Relaxed structures: C2/m In2Si2O7(110) on Fm-3m Ar(111)

4 cells of In2Si2O7(110) on 9 of Ar(111), with [001] along [2-31]; the film is strained by +4.5% and −1.5% in the plane and −1.4% along its normal. The learned potential PET-MAD placed the film on the substrate, for up to three pairs of terminations. DFT then relaxed up to 6 Å on each side of the interface, with the rest of the substrate held and the rest of the film rigid, and the same atoms of each slab alone.

The interface (63 Ar, 32 In, 112 O and 32 Si atoms), relaxed in r2SCAN+rVV10:
239
Lattice="-1.8302 9.5098 0 -10.981 0 0 0 0 56" pbc="T T F"
Ar -9.185 3.157 7.474
Ar -5.524 3.157 7.474
Ar -1.864 3.157 7.474
Ar -11.015 6.327 7.474
Ar -7.355 6.327 7.474
Ar -3.694 6.327 7.474
Ar -9.185 9.497 7.474
Ar -5.524 9.497 7.474
Ar -1.864 9.497 7.474
Ar -9.193 1.038 10.563
Ar -5.533 1.038 10.563
Ar -1.873 1.038 10.563
Ar -11.024 4.208 10.563
Ar -7.363 4.208 10.563
Ar -3.703 4.208 10.563
Ar -9.193 7.378 10.563
Ar -5.533 7.378 10.563
Ar -1.873 7.378 10.563
Ar -10.981 2.113 13.703
Ar -7.321 2.113 13.703
Ar -3.66 2.113 13.703
Ar -9.151 5.283 13.703
Ar -5.49 5.283 13.703
Ar -1.83 5.283 13.703
Ar -10.981 8.453 13.703
Ar -7.321 8.453 13.703
Ar -3.66 8.453 13.703
Ar -7.321 0 16.691
Ar -3.66 0 16.691
Ar 0 0 16.691
Ar -9.151 3.17 16.691
Ar -5.49 3.17 16.691
Ar -1.83 3.17 16.691
Ar -10.981 6.34 16.691
Ar -7.321 6.34 16.691
Ar -3.66 6.34 16.691
Ar -9.151 1.057 19.68
Ar -5.49 1.057 19.68
Ar -1.83 1.057 19.68
Ar -10.981 4.227 19.68
Ar -7.321 4.227 19.68
Ar -3.66 4.227 19.68
Ar -9.151 7.396 19.68
Ar -5.49 7.396 19.68
Ar -1.83 7.396 19.68
Ar -3.535 2.215 22.742
Ar -5.362 5.367 22.741
Ar -7.193 2.181 22.774
Ar -10.82 2.265 22.794
Ar -9.046 5.425 22.803
Ar -1.69 5.415 22.826
Ar -7.201 8.549 22.821
Ar -3.533 8.547 22.769
Ar -10.897 8.606 23.235
Ar -1.66 1.202 25.725
Ar -7.166 4.253 25.758
Ar -3.481 4.371 25.83
Ar -5.303 7.472 25.842
Ar -5.269 1.222 25.925
Ar -10.818 4.427 26.057
Ar -8.855 7.521 26.13
Ar -9.032 1.173 26.489
Ar -1.691 7.604 26.589
O -6.564 0.536 28.887
O -1.064 0.544 28.894
O -7.476 5.308 28.892
O -1.987 5.28 28.888
O -9.398 3.333 29.114
O -3.91 3.31 29.109
O -10.321 8.081 29.122
O -4.824 8.086 29.109
In -5.535 2.167 29.549
In -11.947 6.925 29.539
In -11.014 2.176 29.551
In -6.444 6.936 29.553
Si -2.792 4.237 29.845
Si -8.277 4.257 29.847
Si -9.197 9.003 29.85
Si -3.703 9.007 29.847
O -7.091 3.297 30.56
O -1.605 3.283 30.563
O -2.522 8.044 30.56
O -8.007 8.051 30.565
O -8.105 0.377 31.019
O -2.621 0.371 31.017
O -9.023 5.13 31.019
O -3.541 5.116 31.011
O -10.556 1.493 31.465
O -5.069 1.49 31.465
O -11.475 6.245 31.459
O -5.982 6.247 31.464
Si -9.231 0.79 32.117
Si -3.743 0.788 32.117
Si -10.15 5.545 32.115
Si -4.657 5.541 32.114
In -6.643 2.758 32.607
In -1.153 2.757 32.608
In -7.56 7.512 32.609
In -2.066 7.511 32.605
O -10.57 4.185 32.915
O -5.08 4.184 32.918
O -11.484 8.939 32.915
O -5.994 8.937 32.916
O -8.456 1.836 33.105
O -2.967 1.834 33.104
O -9.375 6.591 33.103
O -3.88 6.588 33.1
O -10.987 1.746 34.118
O -5.497 1.746 34.118
O -7.664 4.13 34.118
O -2.173 4.13 34.118
O -11.902 6.501 34.118
O -6.412 6.501 34.118
O -8.579 8.885 34.118
O -3.088 8.885 34.118
In -9.501 3.214 34.526
In -4.01 3.214 34.526
In -10.416 7.969 34.526
In -4.925 7.969 34.526
Si -5.918 0.453 35.02
Si -0.427 0.453 35.02
Si -6.833 5.208 35.02
Si -1.342 5.208 35.02
O -11.053 4.452 35.731
O -5.562 4.452 35.731
O -11.968 9.207 35.731
O -6.477 9.207 35.731
O -6.928 1.095 36.117
O -1.437 1.095 36.117
O -7.843 5.85 36.117
O -2.352 5.85 36.117
O -9.214 2.489 36.498
O -3.724 2.489 36.498
O -10.13 7.244 36.498
O -4.639 7.244 36.498
Si -7.944 1.733 37.21
Si -2.454 1.733 37.21
Si -8.859 6.488 37.21
Si -3.369 6.488 37.21
In -10.766 3.726 37.703
In -5.276 3.726 37.703
In -11.681 8.481 37.703
In -6.191 8.481 37.703
O -8.364 0.439 38.111
O -2.873 0.439 38.111
O -7.114 2.813 38.113
O -1.624 2.813 38.113
O -9.279 5.194 38.111
O -3.788 5.194 38.111
O -8.03 7.568 38.113
O -2.539 7.568 38.113
O -10.895 0.323 39.227
O -5.405 0.323 39.227
O -9.643 2.694 39.227
O -4.153 2.694 39.227
O -11.81 5.078 39.227
O -6.32 5.078 39.227
O -10.558 7.449 39.227
O -5.068 7.449 39.227
In -8.156 4.162 39.635
In -2.666 4.162 39.635
In -9.072 8.917 39.635
In -3.581 8.917 39.635
Si -10.064 1.402 40.129
Si -4.574 1.402 40.129
Si -10.979 6.157 40.129
Si -5.489 6.157 40.129
O -8.793 0.646 40.841
O -3.303 0.646 40.841
O -9.709 5.401 40.841
O -4.218 5.401 40.841
O -11.074 2.044 41.226
O -5.584 2.044 41.226
O -11.989 6.798 41.226
O -6.499 6.798 41.226
O -7.87 3.438 41.607
O -2.38 3.438 41.607
O -8.786 8.193 41.607
O -3.295 8.193 41.607
Si -6.6 2.682 42.319
Si -1.109 2.682 42.319
Si -7.515 7.436 42.319
Si -2.025 7.436 42.319
In -9.422 4.675 42.812
In -3.932 4.675 42.812
In -10.337 9.43 42.812
In -4.847 9.43 42.812
O -7.02 1.388 43.22
O -1.529 1.388 43.22
O -11.261 3.762 43.222
O -5.77 3.762 43.222
O -7.935 6.143 43.22
O -2.444 6.143 43.22
O -12.176 8.517 43.222
O -6.685 8.517 43.222
O -9.552 1.296 44.249
O -4.062 1.296 44.249
O -10.467 6.051 44.249
O -4.977 6.051 44.249
O -8.359 3.704 44.43
O -2.868 3.704 44.43
O -9.274 8.459 44.43
O -3.783 8.459 44.43
In -5.873 0.368 44.736
In -0.383 0.368 44.736
In -6.788 5.123 44.736
In -1.298 5.123 44.736
Si -8.77 2.341 45.23
Si -3.279 2.341 45.23
Si -9.684 7.096 45.23
Si -4.194 7.096 45.23
O -7.439 1.637 45.867
O -1.949 1.637 45.867
O -8.354 6.392 45.867
O -2.864 6.392 45.867
O -9.87 2.757 46.352
O -4.38 2.757 46.352
O -10.785 7.512 46.352
O -5.295 7.512 46.352
O -11.827 4.579 46.788
O -6.337 4.579 46.788
O -12.743 9.333 46.788
O -7.252 9.333 46.788
Si -10.639 3.63 47.512
Si -5.148 3.63 47.512
Si -11.554 8.385 47.512
Si -6.063 8.385 47.512
In -6.988 0.95 47.782
In -1.498 0.95 47.782
In -7.903 5.704 47.782
In -2.413 5.704 47.782
O -9.531 4.569 48.249
O -4.041 4.569 48.249
O -10.446 9.324 48.249
O -4.956 9.324 48.249
O -11.441 2.575 48.461
O -5.95 2.575 48.461
O -12.356 7.33 48.461
O -6.865 7.33 48.461

The strained slab of C2/m In2Si2O7(110) alone (32 In, 112 O and 32 Si atoms), relaxed in r2SCAN+rVV10:
176
Lattice="-1.8302 9.5098 0 -10.981 0 0 0 0 33.6" pbc="T T F"
O -6.558 0.545 7.017
O -1.068 0.545 7.017
O -7.473 5.3 7.017
O -1.983 5.3 7.017
O -9.398 3.321 7.239
O -3.908 3.321 7.239
O -10.313 8.075 7.239
O -4.823 8.075 7.239
In -11.02 2.175 7.684
In -5.53 2.175 7.684
In -11.936 6.93 7.684
In -6.445 6.93 7.684
Si -8.28 4.25 7.969
Si -2.789 4.25 7.969
Si -9.195 9.005 7.969
Si -3.704 9.005 7.969
O -7.093 3.296 8.69
O -1.603 3.296 8.69
O -8.008 8.051 8.69
O -2.518 8.051 8.69
O -8.117 0.372 9.135
O -2.627 0.372 9.135
O -9.033 5.127 9.135
O -3.542 5.127 9.135
O -10.56 1.489 9.597
O -5.07 1.489 9.597
O -11.475 6.244 9.597
O -5.985 6.244 9.597
Si -9.232 0.786 10.244
Si -3.742 0.786 10.244
Si -10.147 5.541 10.243
Si -4.656 5.541 10.244
In -6.641 2.756 10.736
In -1.151 2.756 10.736
In -7.556 7.511 10.736
In -2.066 7.511 10.736
O -10.565 4.18 11.044
O -5.074 4.18 11.044
O -11.48 8.935 11.044
O -5.989 8.935 11.044
O -8.454 1.832 11.229
O -2.964 1.832 11.229
O -9.37 6.587 11.229
O -3.879 6.587 11.229
O -10.985 1.742 12.249
O -5.494 1.742 12.249
O -7.661 4.126 12.249
O -2.171 4.126 12.249
O -11.9 6.497 12.249
O -6.409 6.497 12.249
O -8.576 8.881 12.249
O -3.086 8.881 12.249
In -9.498 3.21 12.657
In -4.007 3.21 12.657
In -10.413 7.965 12.657
In -4.922 7.965 12.657
Si -5.915 0.45 13.151
Si -0.424 0.45 13.151
Si -6.83 5.204 13.151
Si -1.339 5.204 13.151
O -11.05 4.449 13.862
O -5.559 4.449 13.862
O -11.965 9.203 13.862
O -6.474 9.203 13.862
O -6.925 1.091 14.248
O -1.435 1.091 14.248
O -7.84 5.846 14.248
O -2.35 5.846 14.248
O -9.212 2.485 14.629
O -3.721 2.485 14.629
O -10.127 7.24 14.629
O -4.636 7.24 14.629
Si -7.941 1.729 15.341
Si -2.451 1.729 15.341
Si -8.856 6.484 15.341
Si -3.366 6.484 15.341
In -10.764 3.722 15.834
In -5.273 3.722 15.834
In -11.679 8.477 15.834
In -6.188 8.477 15.834
O -8.361 0.435 16.242
O -2.871 0.435 16.242
O -7.112 2.809 16.244
O -1.621 2.809 16.244
O -9.276 5.19 16.242
O -3.786 5.19 16.242
O -8.027 7.564 16.244
O -2.536 7.564 16.244
O -10.893 0.319 17.358
O -5.402 0.319 17.358
O -9.641 2.69 17.358
O -4.15 2.69 17.358
O -11.808 5.074 17.358
O -6.317 5.074 17.358
O -10.556 7.445 17.358
O -5.065 7.445 17.358
In -8.154 4.159 17.766
In -2.663 4.159 17.766
In -9.069 8.913 17.766
In -3.578 8.913 17.766
Si -10.061 1.398 18.26
Si -4.571 1.398 18.26
Si -10.976 6.153 18.26
Si -5.486 6.153 18.26
O -8.791 0.642 18.972
O -3.3 0.642 18.972
O -9.706 5.397 18.972
O -4.215 5.397 18.972
O -11.071 2.04 19.357
O -5.581 2.04 19.357
O -11.987 6.795 19.357
O -6.496 6.795 19.357
O -7.868 3.434 19.738
O -2.377 3.434 19.738
O -8.783 8.189 19.738
O -3.292 8.189 19.738
Si -6.597 2.678 20.45
Si -1.107 2.678 20.45
Si -7.512 7.432 20.45
Si -2.022 7.432 20.45
In -9.419 4.671 20.944
In -3.929 4.671 20.944
In -10.335 9.426 20.944
In -4.844 9.426 20.944
O -7.017 1.384 21.351
O -1.527 1.384 21.351
O -11.258 3.758 21.353
O -5.768 3.758 21.353
O -7.932 6.139 21.351
O -2.442 6.139 21.351
O -12.173 8.513 21.353
O -6.683 8.513 21.353
O -9.55 1.292 22.38
O -4.059 1.292 22.38
O -10.465 6.047 22.38
O -4.974 6.047 22.38
O -8.356 3.7 22.561
O -2.866 3.7 22.561
O -9.271 8.455 22.561
O -3.781 8.455 22.561
In -5.871 0.364 22.867
In -0.38 0.364 22.867
In -6.786 5.119 22.867
In -1.295 5.119 22.867
Si -8.767 2.337 23.36
Si -3.276 2.337 23.36
Si -9.682 7.092 23.36
Si -4.191 7.092 23.36
O -7.437 1.633 23.998
O -1.946 1.633 23.998
O -8.352 6.388 23.998
O -2.861 6.388 23.998
O -9.867 2.753 24.483
O -4.377 2.753 24.483
O -10.782 7.508 24.483
O -5.292 7.508 24.483
O -11.825 4.575 24.919
O -6.334 4.575 24.919
O -12.74 9.329 24.919
O -7.249 9.329 24.919
Si -10.636 3.626 25.643
Si -5.145 3.626 25.643
Si -11.551 8.381 25.643
Si -6.06 8.381 25.643
In -6.985 0.946 25.913
In -1.495 0.946 25.913
In -7.9 5.7 25.913
In -2.41 5.7 25.913
O -9.529 4.565 26.38
O -4.038 4.565 26.38
O -10.444 9.32 26.38
O -4.953 9.32 26.38
O -11.438 2.571 26.592
O -5.948 2.571 26.592
O -12.353 7.326 26.592
O -6.863 7.326 26.592
